Relaxed structures from a DFT study of these cases:
- Si vacancy in TiSi2 (Cmcm)
- interstitial Si in TiSi2 (Cmcm)
- Ti vacancy in TiSi2 (Cmcm)
- Si on Ti's site in TiSi2 (Cmcm)
- interstitial Ti in TiSi2 (Cmcm)
- Ti on Si's site in TiSi2 (Cmcm)

They can include metastable forms and reference structures, such as a clean host or a free molecule. Learned potentials proposed many of the starting structures, and made any amorphous part.

A periodic cell (Si143Ti72), relaxed in r2SCAN:
215
Lattice="-10.5825 0 -10.6963 10.5825 0 -10.6963 10.5825 -13.5139 0" pbc="T T T"
Si 1.836 -3.391 -20.426
Ti 7.051 -12.119 -18.719
Ti 10.579 -12.122 -18.719
Si 5.29 -10.12 -18.719
Si 8.817 -10.134 -18.719
Si 3.528 -7.482 -18.719
Si 7.06 -7.53 -18.719
Ti 1.705 -5.404 -18.719
Ti 5.35 -5.404 -18.719
Si 0.024 -3.38 -18.719
Si 1.823 -0.917 -18.719
Si -1.765 -0.786 -18.719
Si 12.351 -12.776 -16.961
Si 3.528 -5.849 -16.96
Si 1.836 -3.391 -17.011
Si 5.219 -3.391 -17.011
Si 8.818 -12.727 -16.935
Si 3.528 -10.127 -16.938
Si 7.055 -10.137 -16.937
Si 10.585 -10.146 -16.939
Ti 8.822 -8.153 -16.936
Ti 5.29 -8.142 -16.936
Si 7.065 -5.965 -16.928
Ti -0.006 -1.394 -16.941
Ti 3.528 -1.365 -16.882
Ti 3.528 -12.119 -15.153
Ti 7.053 -12.118 -15.153
Ti 10.585 -12.122 -15.157
Ti 14.11 -12.121 -15.152
Si 1.766 -10.123 -15.157
Si 5.289 -10.123 -15.157
Si 8.819 -10.133 -15.153
Si 12.347 -10.134 -15.155
Si -0.002 -7.547 -15.153
Si 3.528 -7.498 -15.178
Si 7.057 -7.547 -15.153
Si 10.585 -7.547 -15.152
Ti -1.766 -5.364 -15.151
Ti 8.821 -5.364 -15.151
Si -3.525 -3.375 -15.15
Si 0.036 -3.375 -15.192
Si 3.528 -3.378 -15.171
Si 7.019 -3.375 -15.192
Si -5.292 -0.786 -15.151
Si -1.763 -0.79 -15.154
Ti 1.761 -5.37 -15.142
Ti 5.294 -5.37 -15.142
Si 1.756 -0.791 -15.145
Si 5.299 -0.791 -15.145
Si 5.291 -12.721 -13.369
Si 8.819 -12.727 -13.37
Si 12.346 -12.721 -13.371
Si 15.874 -12.721 -13.371
Si 3.528 -10.141 -13.369
Si 7.053 -10.141 -13.369
Si 10.584 -10.141 -13.371
Si 14.11 -10.141 -13.371
Ti 8.819 -8.153 -13.37
Ti 1.767 -8.148 -13.375
Ti 5.288 -8.148 -13.375
Ti 12.349 -8.148 -13.365
Si -0.001 -5.969 -13.37
Si 3.528 -5.967 -13.365
Si 7.056 -5.969 -13.37
Si 10.581 -5.969 -13.371
Si -1.764 -3.383 -13.37
Si 1.763 -3.387 -13.373
Si 5.292 -3.387 -13.373
Si 8.819 -3.383 -13.37
Ti -3.526 -1.395 -13.372
Ti -0.002 -1.395 -13.369
Ti 3.528 -1.398 -13.371
Ti 7.057 -1.395 -13.369
Ti 0.002 -12.122 -11.584
Ti 3.528 -12.121 -11.589
Ti 7.053 -12.122 -11.584
Ti 10.584 -12.118 -11.588
Ti 14.11 -12.119 -11.588
Ti 17.636 -12.118 -11.588
Si -1.763 -10.133 -11.588
Si 1.765 -10.134 -11.586
Si 5.29 -10.134 -11.586
Si 8.818 -10.133 -11.588
Si 12.348 -10.123 -11.584
Si 15.872 -10.123 -11.584
Si 3.528 -7.55 -11.589
Si -3.525 -7.547 -11.588
Si 0.002 -7.547 -11.588
Si 7.053 -7.547 -11.588
Si 10.58 -7.547 -11.588
Si 14.11 -7.498 -11.563
Ti -5.288 -5.37 -11.599
Ti -1.761 -5.364 -11.59
Ti 1.762 -5.365 -11.585
Ti 5.293 -5.365 -11.585
Ti 8.816 -5.364 -11.59
Ti 12.343 -5.37 -11.599
Si -7.055 -3.378 -11.569
Si -0.003 -3.375 -11.591
Si 3.528 -3.376 -11.589
Si 7.058 -3.375 -11.591
Si -8.826 -0.791 -11.596
Si -5.284 -0.791 -11.596
Si -1.765 -0.79 -11.586
Si 1.764 -0.786 -11.59
Si 5.291 -0.786 -11.59
Si 8.82 -0.79 -11.586
Si -3.563 -3.375 -11.549
Si 10.618 -3.375 -11.549
Ti -7.055 -1.365 -9.859
Si 1.769 -12.776 -9.78
Si 5.286 -12.776 -9.78
Si 8.819 -12.727 -9.806
Si 12.348 -12.724 -9.805
Si 15.872 -12.724 -9.805
Si 19.401 -12.727 -9.806
Si 0.002 -10.146 -9.802
Si 3.528 -10.149 -9.803
Si 7.053 -10.146 -9.802
Si 10.582 -10.137 -9.804
Si 14.11 -10.127 -9.803
Si 17.638 -10.137 -9.804
Ti -1.761 -8.153 -9.804
Ti 1.765 -8.153 -9.805
Ti 5.29 -8.153 -9.805
Ti 8.816 -8.153 -9.804
Ti 12.348 -8.142 -9.805
Ti 15.872 -8.142 -9.805
Si -3.518 -5.965 -9.813
Si 0 -5.971 -9.805
Si 3.528 -5.974 -9.805
Si 7.055 -5.971 -9.805
Si 10.573 -5.965 -9.813
Si 14.11 -5.849 -9.78
Si -1.766 -3.381 -9.805
Si 1.764 -3.383 -9.806
Si 5.291 -3.383 -9.806
Si 8.821 -3.381 -9.805
Ti -3.521 -1.394 -9.8
Ti 0.003 -1.393 -9.807
Ti 3.528 -1.394 -9.806
Ti 7.052 -1.393 -9.807
Ti 10.576 -1.394 -9.8
Si -5.364 -3.391 -9.73
Ti 3.528 -12.121 -8.022
Ti 7.059 -12.122 -8.022
Ti 10.587 -12.119 -8.022
Ti 14.11 -12.115 -8.022
Si 1.762 -10.141 -8.022
Si 5.293 -10.141 -8.022
Si 8.82 -10.134 -8.022
Si 12.348 -10.12 -8.022
Si 3.528 -7.551 -8.022
Si 0.002 -7.547 -8.022
Si 7.053 -7.547 -8.022
Si 10.577 -7.53 -8.022
Ti -1.762 -5.363 -8.022
Ti 1.763 -5.364 -8.022
Ti 5.292 -5.364 -8.022
Ti 8.817 -5.363 -8.022
Si -3.551 -3.38 -8.022
Si 0 -3.372 -8.022
Si 3.528 -3.374 -8.022
Si 7.055 -3.372 -8.022
Si -5.35 -0.917 -8.022
Si -1.763 -0.786 -8.022
Si 1.765 -0.785 -8.022
Si 5.29 -0.785 -8.022
Si 5.286 -12.776 -6.264
Si 8.819 -12.727 -6.238
Si 12.348 -12.724 -6.239
Si 15.872 -12.724 -6.239
Si 3.528 -10.149 -6.242
Si 7.053 -10.146 -6.243
Si 10.582 -10.137 -6.24
Ti 1.765 -8.153 -6.239
Ti 5.29 -8.153 -6.239
Ti 8.816 -8.153 -6.24
Ti 12.348 -8.142 -6.24
Si 0 -5.971 -6.24
Si 3.528 -5.974 -6.24
Si 7.055 -5.971 -6.24
Si 10.573 -5.965 -6.231
Si -1.766 -3.381 -6.24
Si 1.764 -3.383 -6.238
Si 5.291 -3.383 -6.238
Si 8.821 -3.381 -6.24
Ti -3.521 -1.394 -6.244
Ti 0.003 -1.393 -6.238
Ti 3.528 -1.394 -6.238
Ti 7.052 -1.393 -6.238
Ti 7.053 -12.122 -4.461
Ti 10.584 -12.118 -4.457
Si 5.29 -10.134 -4.459
Si 8.818 -10.133 -4.457
Si 3.528 -7.55 -4.456
Si 7.053 -7.547 -4.456
Ti 1.762 -5.365 -4.459
Ti 5.293 -5.365 -4.459
Si -0.003 -3.375 -4.454
Si 3.528 -3.376 -4.456
Si -1.765 -0.79 -4.458
Si 1.764 -0.786 -4.455
Si 8.819 -12.727 -2.674
Si 12.346 -12.721 -2.673
Si 7.053 -10.141 -2.675
Si 10.584 -10.141 -2.673
Ti 8.819 -8.153 -2.674
Ti 5.288 -8.148 -2.669
Si 3.528 -5.967 -2.68
Si 7.056 -5.969 -2.675
Si 1.763 -3.387 -2.671
Si 5.292 -3.387 -2.671
Ti -0.002 -1.395 -2.676
Ti 3.528 -1.398 -2.674

A periodic cell (Si143Ti73), relaxed in r2SCAN:
216
Lattice="-10.5825 0 -10.6963 10.5825 0 -10.6963 10.5825 -13.5139 0" pbc="T T T"
Ti 7.057 -12.115 -18.719
Ti 10.574 -12.145 -18.719
Si 5.292 -10.126 -18.719
Si 8.825 -10.141 -18.719
Si 7.057 -7.551 -18.719
Si 3.525 -7.528 -18.719
Ti 1.764 -5.32 -18.719
Ti 5.285 -5.35 -18.719
Si -0.041 -3.324 -18.719
Si 3.568 -3.324 -18.719
Ti 1.764 -1.368 -18.719
Si -1.73 -0.764 -18.719
Si 12.346 -12.929 -17.017
Si 8.818 -12.723 -16.921
Si 10.588 -10.16 -16.938
Si 7.056 -10.137 -16.937
Ti 8.821 -8.156 -16.936
Ti 5.289 -8.144 -16.938
Si 3.526 -5.958 -16.932
Si 7.054 -5.973 -16.938
Si -1.772 -3.382 -16.919
Si 5.299 -3.382 -16.919
Si 1.764 -3.337 -16.888
Ti -0.076 -1.375 -16.808
Ti 3.603 -1.375 -16.808
Ti 3.528 -12.114 -15.162
Ti 7.049 -12.109 -15.152
Si 1.764 -10.127 -15.156
Si 5.29 -10.126 -15.154
Si 8.822 -10.134 -15.154
Si 12.346 -10.141 -15.158
Si 10.585 -7.554 -15.155
Si 0.002 -7.542 -15.153
Si 3.526 -7.542 -15.153
Si 7.055 -7.548 -15.154
Ti 8.818 -5.367 -15.158
Si 7.059 -3.377 -15.151
Si -5.286 -0.782 -15.16
Ti 10.591 -12.129 -15.148
Ti 14.102 -12.129 -15.148
Ti -1.766 -5.37 -15.147
Ti 1.764 -5.358 -15.149
Ti 5.294 -5.37 -15.147
Si -0.011 -3.379 -15.131
Si 3.539 -3.379 -15.131
Si -1.795 -0.781 -15.12
Si 1.764 -0.769 -15.101
Si 5.322 -0.781 -15.12
Si 5.292 -12.711 -13.378
Si 8.818 -12.711 -13.363
Si 15.874 -12.711 -13.363
Si 3.528 -10.143 -13.369
Si 7.055 -10.134 -13.37
Si 10.582 -10.143 -13.372
Si 14.11 -10.143 -13.372
Ti 1.764 -8.155 -13.369
Ti 12.346 -8.155 -13.372
Ti 5.29 -8.15 -13.369
Ti 8.82 -8.15 -13.371
Si 0.002 -5.972 -13.365
Si 3.526 -5.972 -13.365
Si 7.055 -5.972 -13.37
Si 10.584 -5.972 -13.376
Si -1.767 -3.388 -13.36
Si 1.764 -3.381 -13.356
Si 5.295 -3.388 -13.36
Si 8.815 -3.388 -13.381
Ti -3.528 -1.396 -13.37
Ti 7.055 -1.396 -13.37
Si 12.346 -12.705 -13.348
Ti -0.005 -1.394 -13.346
Ti 3.533 -1.394 -13.346
Ti 0.008 -12.129 -11.593
Ti 3.519 -12.129 -11.593
Ti 7.061 -12.109 -11.589
Ti 10.582 -12.114 -11.578
Ti 14.111 -12.114 -11.578
Ti 17.632 -12.109 -11.589
Si -1.761 -10.134 -11.587
Si 1.764 -10.141 -11.583
Si 5.288 -10.134 -11.587
Si 8.82 -10.126 -11.587
Si 12.346 -10.127 -11.584
Si 15.873 -10.126 -11.587
Si 0.002 -7.554 -11.586
Si 3.525 -7.554 -11.586
Si -3.528 -7.548 -11.587
Si 7.055 -7.548 -11.587
Si 10.584 -7.542 -11.588
Si 14.108 -7.542 -11.588
Ti -5.289 -5.37 -11.593
Ti -1.764 -5.367 -11.583
Ti 1.764 -5.367 -11.581
Ti 5.292 -5.367 -11.583
Ti 8.816 -5.37 -11.593
Ti 12.346 -5.358 -11.592
Si -3.524 -3.377 -11.59
Si 0 -3.377 -11.581
Si 3.528 -3.377 -11.581
Si 7.051 -3.377 -11.59
Si 10.571 -3.379 -11.61
Si -8.819 -0.769 -11.64
Si -5.26 -0.781 -11.621
Si -1.769 -0.782 -11.581
Si 1.764 -0.783 -11.577
Si 5.296 -0.782 -11.581
Si 8.788 -0.781 -11.621
Si 12.346 -3.337 -9.853
Ti -6.979 -1.375 -9.933
Ti 10.507 -1.375 -9.933
Si 5.292 -12.723 -9.82
Si 8.818 -12.722 -9.801
Si 12.346 -12.724 -9.798
Si 15.875 -12.722 -9.801
Si 19.401 -12.723 -9.82
Si 0.006 -10.16 -9.803
Si 3.522 -10.16 -9.803
Si 7.054 -10.137 -9.803
Si 10.583 -10.133 -9.803
Si 14.11 -10.133 -9.803
Si 17.638 -10.137 -9.803
Ti -1.762 -8.156 -9.805
Ti 1.764 -8.159 -9.802
Ti 5.289 -8.156 -9.805
Ti 8.821 -8.144 -9.803
Ti 12.346 -8.142 -9.803
Ti 15.871 -8.144 -9.803
Si -3.529 -5.973 -9.803
Si 0 -5.979 -9.802
Si 3.527 -5.979 -9.802
Si 7.056 -5.973 -9.803
Si 10.584 -5.958 -9.808
Si 14.108 -5.958 -9.808
Si -5.283 -3.382 -9.822
Si -1.765 -3.383 -9.803
Si 1.764 -3.384 -9.802
Si 5.293 -3.383 -9.803
Si 8.811 -3.382 -9.822
Ti -3.531 -1.391 -9.799
Ti -0.003 -1.393 -9.802
Ti 3.531 -1.393 -9.802
Ti 7.059 -1.391 -9.799
Si 1.764 -12.929 -9.724
Ti 3.536 -12.145 -8.022
Ti 7.053 -12.115 -8.022
Ti 10.581 -12.114 -8.022
Ti 14.111 -12.114 -8.022
Si 1.764 -10.171 -8.022
Si 5.285 -10.141 -8.022
Si 8.818 -10.126 -8.022
Si 12.346 -10.124 -8.022
Si 0.002 -7.559 -8.022
Si 3.526 -7.559 -8.022
Si 7.053 -7.551 -8.022
Si 10.585 -7.528 -8.022
Ti -1.764 -5.366 -8.022
Ti 1.764 -5.366 -8.022
Ti 5.292 -5.366 -8.022
Ti 8.825 -5.35 -8.022
Si -3.527 -3.372 -8.022
Si -0.001 -3.376 -8.022
Si 3.529 -3.376 -8.022
Si 7.054 -3.372 -8.022
Si -5.325 -0.764 -8.022
Si -1.767 -0.787 -8.022
Si 1.764 -0.79 -8.022
Si 5.295 -0.787 -8.022
Si 5.292 -12.723 -6.224
Si 8.818 -12.722 -6.244
Si 12.346 -12.724 -6.246
Si 15.875 -12.722 -6.244
Si 3.522 -10.16 -6.241
Si 7.054 -10.137 -6.241
Si 10.583 -10.133 -6.241
Si 14.11 -10.133 -6.241
Ti 1.764 -8.159 -6.242
Ti 5.289 -8.156 -6.239
Ti 8.821 -8.144 -6.242
Ti 12.346 -8.142 -6.242
Si 0 -5.979 -6.242
Si 3.527 -5.979 -6.242
Si 7.056 -5.973 -6.242
Si 10.584 -5.958 -6.236
Si -1.765 -3.383 -6.242
Si 1.764 -3.384 -6.243
Si 5.293 -3.383 -6.242
Ti -3.531 -1.391 -6.246
Ti -0.003 -1.393 -6.243
Ti 3.531 -1.393 -6.243
Ti 7.059 -1.391 -6.246
Ti 7.061 -12.109 -4.455
Ti 10.582 -12.114 -4.466
Si 5.288 -10.134 -4.458
Si 8.82 -10.126 -4.458
Si 3.525 -7.554 -4.459
Si 7.055 -7.548 -4.457
Ti 1.764 -5.367 -4.464
Ti 5.292 -5.367 -4.462
Si 0 -3.377 -4.464
Si 3.528 -3.377 -4.464
Si 7.051 -3.377 -4.455
Si -1.769 -0.782 -4.463
Si 1.764 -0.783 -4.468
Si 8.818 -12.711 -2.681
Si 12.346 -12.705 -2.696
Si 7.055 -10.134 -2.674
Si 10.582 -10.143 -2.672
Ti 5.29 -8.15 -2.675
Ti 8.82 -8.15 -2.673
Si 3.526 -5.972 -2.68
Si 7.055 -5.972 -2.674
Si 1.764 -3.381 -2.688
Si 5.295 -3.388 -2.685
Ti -0.005 -1.394 -2.698
Ti 3.533 -1.394 -2.698
Si 3.539 -3.379 -0.913

A periodic cell (Si143Ti73), relaxed in r2SCAN:
216
Lattice="-10.5825 0 -10.6963 10.5825 0 -10.6963 10.5825 -13.5139 0" pbc="T T T"
Si 7.053 -10.131 -20.499
Ti 7.048 -12.113 -18.719
Ti 10.573 -12.123 -18.719
Si 5.288 -10.115 -18.719
Si 8.816 -10.132 -18.719
Si 3.528 -7.491 -18.719
Si 7.056 -7.514 -18.719
Ti 1.687 -5.38 -18.719
Ti 5.368 -5.38 -18.719
Si -0.004 -3.359 -18.719
Ti 3.528 -3.343 -18.719
Si 1.816 -0.937 -18.719
Si -1.774 -0.779 -18.719
Si 12.343 -12.787 -16.966
Si 3.528 -5.831 -16.957
Si 8.811 -12.72 -16.934
Si 3.528 -10.124 -16.937
Si 7.053 -10.131 -16.938
Si 10.583 -10.147 -16.939
Ti 8.824 -8.154 -16.936
Ti 5.285 -8.132 -16.935
Si 7.077 -5.961 -16.915
Si 1.735 -3.4 -16.898
Si 5.32 -3.4 -16.898
Ti -0.027 -1.39 -16.929
Ti 3.528 -1.382 -16.848
Ti 3.528 -12.116 -15.156
Ti 7.051 -12.115 -15.154
Ti 10.581 -12.123 -15.157
Ti 14.11 -12.143 -15.159
Si 1.767 -10.121 -15.155
Si 5.288 -10.121 -15.155
Si 8.818 -10.133 -15.154
Si 12.347 -10.142 -15.159
Si -0.003 -7.554 -15.152
Si 7.058 -7.554 -15.152
Si 10.586 -7.554 -15.156
Si 3.528 -7.496 -15.171
Si -5.292 -0.782 -15.155
Si -1.769 -0.78 -15.153
Ti -1.769 -5.365 -15.148
Ti 1.749 -5.374 -15.121
Ti 5.306 -5.374 -15.121
Ti 8.824 -5.365 -15.148
Si -0.006 -3.375 -15.147
Si 3.528 -3.393 -15.129
Si 7.061 -3.375 -15.147
Si 1.741 -0.793 -15.13
Si 5.314 -0.793 -15.13
Si 5.292 -12.716 -13.373
Si 8.819 -12.718 -13.37
Si 12.346 -12.716 -13.368
Si 15.874 -12.716 -13.368
Si 3.528 -10.143 -13.368
Si 7.053 -10.142 -13.369
Si 10.584 -10.142 -13.372
Si 14.11 -10.143 -13.373
Ti 1.769 -8.154 -13.367
Ti 5.286 -8.154 -13.367
Ti 8.819 -8.156 -13.37
Ti 12.351 -8.154 -13.374
Si -0.003 -5.979 -13.363
Si 3.528 -5.971 -13.354
Si 7.058 -5.979 -13.363
Si 10.579 -5.979 -13.377
Si -1.764 -3.385 -13.37
Si 1.76 -3.388 -13.355
Si 5.295 -3.388 -13.355
Si 8.819 -3.385 -13.37
Ti -3.521 -1.393 -13.377
Ti -0.006 -1.393 -13.364
Ti 3.528 -1.399 -13.358
Ti 7.061 -1.393 -13.364
Ti -0.001 -12.123 -11.584
Ti 3.528 -12.143 -11.582
Ti 7.056 -12.123 -11.584
Ti 10.586 -12.115 -11.587
Ti 14.11 -12.116 -11.585
Ti 17.634 -12.115 -11.587
Si -1.764 -10.133 -11.587
Si 1.765 -10.142 -11.582
Si 5.29 -10.142 -11.582
Si 8.819 -10.133 -11.587
Si 12.35 -10.121 -11.586
Si 15.87 -10.121 -11.586
Si -3.524 -7.554 -11.589
Si 0.003 -7.554 -11.585
Si 3.528 -7.555 -11.582
Si 7.052 -7.554 -11.585
Si 10.579 -7.554 -11.589
Si 14.11 -7.496 -11.57
Ti -5.276 -5.374 -11.62
Ti -1.758 -5.365 -11.592
Ti 1.76 -5.367 -11.579
Ti 5.295 -5.367 -11.579
Ti 8.813 -5.365 -11.592
Ti 12.331 -5.374 -11.62
Si -3.522 -3.375 -11.594
Si 0.001 -3.374 -11.584
Si 3.528 -3.377 -11.579
Si 7.054 -3.374 -11.584
Si 10.577 -3.375 -11.594
Si -8.842 -0.793 -11.611
Si -5.268 -0.793 -11.611
Si -1.758 -0.78 -11.588
Si 1.765 -0.782 -11.586
Si 5.29 -0.782 -11.586
Si 8.813 -0.78 -11.588
Ti -7.055 -1.382 -9.893
Si 1.76 -12.787 -9.774
Si 5.295 -12.787 -9.774
Si 8.827 -12.72 -9.806
Si 12.349 -12.72 -9.804
Si 15.871 -12.72 -9.804
Si 19.393 -12.72 -9.806
Si 3.528 -10.155 -9.801
Si 0 -10.147 -9.802
Si 7.055 -10.147 -9.802
Si 10.585 -10.131 -9.803
Si 14.11 -10.124 -9.804
Ti -1.759 -8.154 -9.805
Ti 1.766 -8.159 -9.803
Ti 5.289 -8.159 -9.803
Ti 8.814 -8.154 -9.805
Ti 12.352 -8.132 -9.805
Ti 15.868 -8.132 -9.805
Si -3.505 -5.961 -9.826
Si 0.003 -5.975 -9.804
Si 3.528 -5.976 -9.802
Si 7.052 -5.975 -9.804
Si 10.56 -5.961 -9.826
Si 14.11 -5.831 -9.783
Si -5.263 -3.4 -9.843
Si -1.754 -3.38 -9.805
Si 1.767 -3.383 -9.802
Si 5.288 -3.383 -9.802
Si 8.809 -3.38 -9.805
Si 12.318 -3.4 -9.843
Ti -3.501 -1.39 -9.811
Ti 0.008 -1.39 -9.807
Ti 3.528 -1.392 -9.803
Ti 7.047 -1.39 -9.807
Ti 10.556 -1.39 -9.811
Ti 3.528 -12.133 -8.022
Ti 7.065 -12.123 -8.022
Ti 10.589 -12.113 -8.022
Ti 14.11 -12.109 -8.022
Si 1.762 -10.147 -8.022
Si 5.293 -10.147 -8.022
Si 8.822 -10.132 -8.022
Si 12.349 -10.115 -8.022
Si 3.528 -7.554 -8.022
Si 0.002 -7.549 -8.022
Si 7.053 -7.549 -8.022
Si 10.582 -7.514 -8.022
Ti -1.751 -5.358 -8.022
Ti 1.766 -5.365 -8.022
Ti 5.289 -5.365 -8.022
Ti 8.806 -5.358 -8.022
Si -3.523 -3.359 -8.022
Si 0.007 -3.37 -8.022
Si 3.528 -3.373 -8.022
Si 7.048 -3.37 -8.022
Si -5.344 -0.937 -8.022
Si -1.753 -0.779 -8.022
Si 1.767 -0.782 -8.022
Si 5.288 -0.782 -8.022
Si 5.295 -12.787 -6.27
Si 8.827 -12.72 -6.238
Si 12.349 -12.72 -6.241
Si 15.871 -12.72 -6.241
Si 3.528 -10.155 -6.244
Si 7.055 -10.147 -6.243
Si 10.585 -10.131 -6.242
Ti 1.766 -8.159 -6.242
Ti 5.289 -8.159 -6.242
Ti 8.814 -8.154 -6.24
Ti 12.352 -8.132 -6.239
Si 0.003 -5.975 -6.241
Si 3.528 -5.976 -6.243
Si 7.052 -5.975 -6.241
Si 10.56 -5.961 -6.219
Si -1.754 -3.38 -6.239
Si 1.767 -3.383 -6.242
Si 5.288 -3.383 -6.242
Si 8.809 -3.38 -6.239
Ti -3.501 -1.39 -6.233
Ti 0.008 -1.39 -6.237
Ti 3.528 -1.392 -6.241
Ti 7.047 -1.39 -6.237
Ti 7.056 -12.123 -4.46
Ti 10.586 -12.115 -4.458
Si 5.29 -10.142 -4.463
Si 8.819 -10.133 -4.458
Si 3.528 -7.555 -4.462
Si 7.052 -7.554 -4.459
Ti 1.76 -5.367 -4.466
Ti 5.295 -5.367 -4.466
Si 0.001 -3.374 -4.46
Si 3.528 -3.377 -4.465
Si 7.054 -3.374 -4.46
Si -1.758 -0.78 -4.456
Si 1.765 -0.782 -4.459
Si 8.819 -12.718 -2.674
Si 12.346 -12.716 -2.676
Si 7.053 -10.142 -2.675
Si 10.584 -10.142 -2.673
Ti 5.286 -8.154 -2.678
Ti 8.819 -8.156 -2.674
Si 3.528 -5.971 -2.69
Si 7.058 -5.979 -2.681
Si 1.76 -3.388 -2.689
Si 5.295 -3.388 -2.689
Ti -0.006 -1.393 -2.68
Ti 3.528 -1.399 -2.686
Si 3.528 -3.393 -0.916
